Relaxed surfaces of HgCd2SeS2 (Cmc21)

Miller indices refer to the conventional cell with roughly a = 12.8 Å, b = 7.4 Å, c = 7.0 Å. A slab's termination, or an adsorbate's site, needn't be the most stable one. Unless it was free, the lattice is the bulk crystal's, which may come from another functional.

A (100) slab (8 Cd, 4 Hg, 8 S and 4 Se atoms), relaxed in r2SCAN+rVV10 with the first 8 atoms held:
24
Lattice="6.8698 0 0 0 7.2779 0 0 0 24.8622" pbc="T T F"
Hg 0 2.348 11.36
Se 2.669 2.388 11.36
Hg 3.435 4.93 11.36
Se 6.104 4.889 11.36
Cd 3.551 1.177 13.534
S 6.086 1.191 13.502
Cd 0.116 6.101 13.534
S 2.651 6.087 13.502
S 2.694 2.349 7.068
S 6.129 4.928 7.068
Cd 0.378 2.836 7.698
Cd 3.813 4.441 7.698
Cd 3.507 1.181 9.133
Cd 0.072 6.097 9.133
S 6.069 1.205 9.212
S 2.634 6.072 9.212
S 2.646 2.409 15.549
Cd 0.083 2.472 15.544
Cd 3.518 4.806 15.544
S 6.081 4.869 15.549
Hg 3.769 0.775 17.182
Hg 0.334 6.503 17.182
Se 6.153 1.457 17.852
Se 2.718 5.821 17.852

A (110) slab (8 Cd, 4 Hg, 8 S and 4 Se atoms), relaxed in r2SCAN+rVV10:
24
Lattice="6.8698 0 0 0 7.2856 0 0 0 24.8951" pbc="T T F"
Se 6.142 4.052 7.014
S 2.609 6.837 7.075
Hg 3.791 4.78 7.658
Cd 0.32 6.275 7.773
Cd 3.47 0.729 9.128
S 6.021 0.586 9.306
Cd 0.065 2.967 9.28
S 2.62 3.102 9.299
S 6.024 4.175 11.349
Se 2.583 6.675 11.276
Cd 3.475 4.175 11.436
Hg 6.767 6.634 11.459
Hg 3.332 0.652 13.436
Cd 0.04 3.111 13.459
S 2.589 3.111 13.546
Se 6.017 0.611 13.619
S 6.055 4.183 15.596
Cd 3.5 4.318 15.615
S 2.586 6.7 15.589
Cd 0.035 6.557 15.767
Cd 3.755 1.01 17.122
Hg 0.356 2.506 17.237
S 6.043 0.448 17.82
Se 2.707 3.233 17.881

A (310) slab (12 Cd, 6 Hg, 12 S and 6 Se atoms), relaxed in r2SCAN+rVV10:
36
Lattice="6.8698 0 0 0 12.6101 0 0 0 22.9638" pbc="T T F"
Se 2.768 5.189 6.884
S 2.673 9.52 6.99
S 2.673 1.071 7.095
Hg 0.431 5.206 7.831
Cd 0.412 9.51 7.87
Cd 0.411 1.047 7.96
Hg 3.242 7.404 8.191
Cd 3.455 11.578 8.202
Cd 3.453 3.099 8.349
Se 5.987 7.361 8.542
S 6.014 11.571 8.499
S 6.029 3.129 8.566
Se 2.565 11.505 10.747
S 2.563 3.222 10.766
S 2.577 7.338 10.757
Cd 0.017 3.255 10.983
Cd 0.05 7.323 11.045
Hg 6.756 11.503 11.025
Hg 3.321 1.107 11.939
Cd 3.484 5.288 11.919
Cd 3.452 9.355 11.98
Se 6 1.106 12.217
S 6.012 5.272 12.206
S 5.998 9.388 12.198
Se 2.552 5.249 14.422
S 2.595 9.481 14.398
S 2.579 1.039 14.464
Cd 0.018 9.511 14.615
Cd 0.02 1.033 14.762
Hg 6.677 5.206 14.773
Cd 3.846 11.563 15.004
Cd 3.847 3.101 15.094
Hg 3.866 7.404 15.133
S 6.108 11.539 15.868
S 6.108 3.09 15.974
Se 6.203 7.421 16.08

A (010) slab (12 Cd, 6 Hg, 12 S and 6 Se atoms), relaxed in r2SCAN+rVV10:
36
Lattice="6.8698 0 0 0 12.6235 0 0 0 22.9432" pbc="T T F"
S 6.076 2.265 6.977
Se 6.226 6.312 6.976
S 6.076 10.359 6.977
Hg 6.631 0 7.688
Cd 3.822 2.133 7.908
Hg 3.898 6.312 7.926
Cd 3.822 10.49 7.908
Cd 0.042 4.197 8.392
Cd 0.042 8.427 8.392
Se 2.474 0 8.467
S 2.61 4.223 8.592
S 2.61 8.4 8.592
Se 6.051 0 10.581
S 5.988 4.189 10.783
S 5.988 8.434 10.783
Cd 3.435 4.218 11.03
Cd 3.435 8.406 11.03
Hg 3.467 0 11.062
Cd 0 2.094 11.914
Hg 0.032 6.312 11.881
Cd 0 10.529 11.914
S 2.554 2.123 12.161
S 2.554 10.501 12.161
Se 2.616 6.312 12.363
S 6.045 2.088 14.351
S 6.045 10.535 14.351
Se 5.909 6.312 14.477
Cd 3.476 2.115 14.551
Cd 3.476 10.508 14.551
Hg 0.463 0 15.017
Cd 0.387 4.178 15.035
Cd 0.387 8.445 15.035
Hg 3.196 6.312 15.255
Se 2.791 0 15.967
S 2.641 4.047 15.966
S 2.641 8.577 15.966
